Relaxed structures from a DFT study of the aqueous cleavage of the Si-N bond of Si(NHSiH3)2(OH)-NHSiH3 (a cluster model of silicon nitride) by H3PO4; 3 further explicit waters

They can include metastable forms and fragments. Learned potentials proposed many of the starting structures.

The reactants' complex (22 H, 3 N, 8 O, 1 P and 4 Si atoms, singlet), relaxed in B3LYP-D4 in a continuum of water:
38
pbc="F F F"
O 0.441 0.684 1.582
Si 1.339 0.051 0.386
N 2.27 -1.33 0.719
Si 3.995 -1.44 0.93
N 2.286 1.306 -0.239
Si 2.235 3.002 0.157
N 0.144 -0.521 -0.875
Si 0.787 -1.575 -2.21
O -3.377 0.117 1.514
P -2.464 -1.18 1.647
O -2.075 -1.698 0.283
O -3.485 -2.254 2.253
O -1.325 -0.921 2.6
O -1.614 1.47 -1.857
O -3.266 -0.667 -1.942
O -1.903 2.171 0.781
H -0.213 0.076 2.059
H 1.757 -2.185 0.946
H 4.469 -0.673 2.11
H 4.323 -2.873 1.114
H 4.694 -0.911 -0.266
H 2.94 1.062 -0.985
H 3.25 3.673 -0.687
H 2.549 3.231 1.588
H 0.899 3.585 -0.117
H -0.342 0.31 -1.291
H -0.193 -1.489 -3.311
H 2.099 -1.027 -2.602
H 0.887 -2.941 -1.667
H -2.852 0.939 1.239
H -0.657 -1.032 -0.401
H -3.757 -2.075 3.169
H -1.557 1.993 -2.67
H -2.308 0.775 -2.008
H -2.912 -1.077 -1.113
H -4.203 -0.496 -1.76
H -1.037 1.864 1.118
H -1.826 2.057 -0.195

The products' complex (22 H, 3 N, 8 O, 1 P and 4 Si atoms, singlet), relaxed in B3LYP-D4 in a continuum of water:
38
pbc="F F F"
O 1.403 1.23 -0.725
Si 0.278 1.556 0.412
N -0.857 2.615 -0.276
Si -1.844 3.751 0.575
N 0.85 2.171 1.898
Si 0.706 1.422 3.455
N 0.801 -1.814 -2.435
Si 0.614 -3.612 -2.651
O -1.438 -0.906 -1.154
P -1.412 -0.958 0.351
O -2.851 -0.41 0.811
O -1.096 -2.267 1.006
O -0.383 0.111 0.917
O 1.54 -2.474 1.657
O 2.641 -1.158 -0.42
O -1.708 1.208 -2.873
H 1.942 0.41 -0.601
H -1.134 2.407 -1.243
H -2.491 3.148 1.769
H -1.065 4.926 1.047
H -2.898 4.223 -0.357
H 1.373 3.046 1.871
H -0.711 1.189 3.827
H 1.406 0.112 3.524
H 1.321 2.341 4.444
H 0.973 -1.309 -3.314
H 0.412 -4.146 -1.292
H -0.561 -3.804 -3.52
H 1.862 -4.095 -3.272
H -0.068 -1.4 -1.992
H -2.99 -0.422 1.773
H 1.651 -1.941 2.46
H 0.57 -2.424 1.453
H -2.652 1.358 -3.027
H 2.3 -1.649 0.378
H 1.587 -1.58 -1.78
H 3.599 -1.299 -0.447
H -1.673 0.443 -2.251

An intermediate (22 H, 3 N, 8 O, 1 P and 4 Si atoms, singlet), relaxed in B3LYP-D4 in a continuum of water:
38
pbc="F F F"
O 0.075 1.356 0.853
Si -0.948 0.576 -0.202
N -1.148 2.451 -1.04
Si 0.337 3.464 -1.161
N -2.659 0.541 0.06
Si -3.569 -0.673 0.884
N -0.29 -0.019 -1.717
Si -0.534 -1.655 -2.276
O -0.925 -2.666 2.463
P 0.093 -1.722 1.655
O 1.095 -2.687 1.065
O 0.659 -0.654 2.566
O -0.778 -1.046 0.546
O 3.313 -0.228 2.518
O 2.562 -0.074 -1.563
O 3.251 -1.637 0.355
H 0.4 0.783 1.586
H -1.818 2.952 -0.444
H 1.475 2.608 -1.538
H 0.1 4.469 -2.225
H 0.541 4.139 0.133
H -3.226 1.302 -0.307
H -3.152 -0.852 2.302
H -3.535 -2.01 0.242
H -4.982 -0.208 0.895
H -0.322 0.632 -2.502
H -1.886 -2.186 -1.98
H -0.368 -1.613 -3.753
H 0.473 -2.591 -1.73
H 3.007 -1.005 -0.417
H -1.62 2.376 -1.949
H 1.572 0.006 -1.565
H 3.419 -1.041 1.167
H 2.326 -0.325 2.617
H 3.469 0.72 2.388
H 2.357 -2.13 0.611
H 2.889 0.829 -1.43
H -1.654 -2.183 2.889

An intermediate (22 H, 3 N, 8 O, 1 P and 4 Si atoms, singlet), relaxed in B3LYP-D4 in a continuum of water:
38
pbc="F F F"
O 0.305 -1.518 1.258
Si -0.09 -0.005 0.723
N -2.028 -0.402 1.049
Si -3.223 0.785 0.404
N -0.094 1.267 1.873
Si 0.726 2.785 2.044
N 1.776 0.304 0.163
Si 3.081 -0.126 1.324
O -0.014 1.115 -3.164
P -0.205 -0.126 -2.349
O 0.953 -1.094 -2.28
O -1.529 -0.856 -2.856
O -0.579 0.292 -0.852
O 1.609 2.704 -1.534
O -2.161 -2.642 -0.958
O 0.503 -3.264 -0.8
H 0.455 -2.236 0.595
H -2.188 -0.604 2.043
H -3.575 0.371 -0.965
H -4.414 0.736 1.282
H -2.628 2.134 0.436
H -0.863 1.208 2.542
H 0.151 3.855 1.189
H 2.159 2.649 1.691
H 0.607 3.203 3.462
H 1.887 1.247 -0.255
H 3.422 -1.542 1.082
H 4.243 0.743 1.035
H 2.611 0.084 2.705
H -2.18 -1.303 0.563
H 1.065 2.216 -2.197
H 1.863 -0.316 -0.662
H -2.82 -3.334 -1.118
H 2.431 2.921 -1.998
H -1.841 -1.568 -2.225
H -1.293 -3.102 -0.88
H 0.773 -2.566 -1.459
H 1.104 -4.016 -0.909

An intermediate (22 H, 3 N, 8 O, 1 P and 4 Si atoms, singlet), relaxed in B3LYP-D4 in a continuum of water:
38
pbc="F F F"
O 1.452 -0.972 0.431
Si 0.655 0.512 0.407
N 0.443 1.349 -1.092
Si -1.057 1.705 -1.878
N 0.223 1.25 1.909
Si -1.268 1.108 2.769
N 2.546 1.261 0.561
Si 3.638 0.379 1.697
O -1.91 -1.935 -1.367
P -1.569 -1.661 0.144
O -0.666 -2.687 0.743
O -2.972 -1.652 0.843
O -0.989 -0.226 0.257
O 0.014 -2.091 -3.088
O -4.463 0.39 0.203
O 2.462 -1.591 -2.022
H 0.872 -1.746 0.612
H 1.216 1.916 -1.434
H -1.64 0.564 -2.621
H -0.767 2.78 -2.864
H -2.099 2.212 -0.947
H 0.88 1.9 2.336
H -2.446 1.623 2.026
H -1.571 -0.285 3.183
H -1.12 1.927 4.002
H 2.509 2.264 0.779
H 4.272 -0.726 0.959
H 2.862 -0.08 2.863
H 4.67 1.347 2.139
H 3.032 -2.372 -1.963
H -1.122 -1.995 -2.012
H -3.572 -0.877 0.587
H -4.76 0.34 -0.72
H 0.034 -2.975 -3.486
H -3.876 1.164 0.232
H 2.97 1.222 -0.375
H 2.19 -1.395 -1.092
H 0.927 -1.948 -2.719
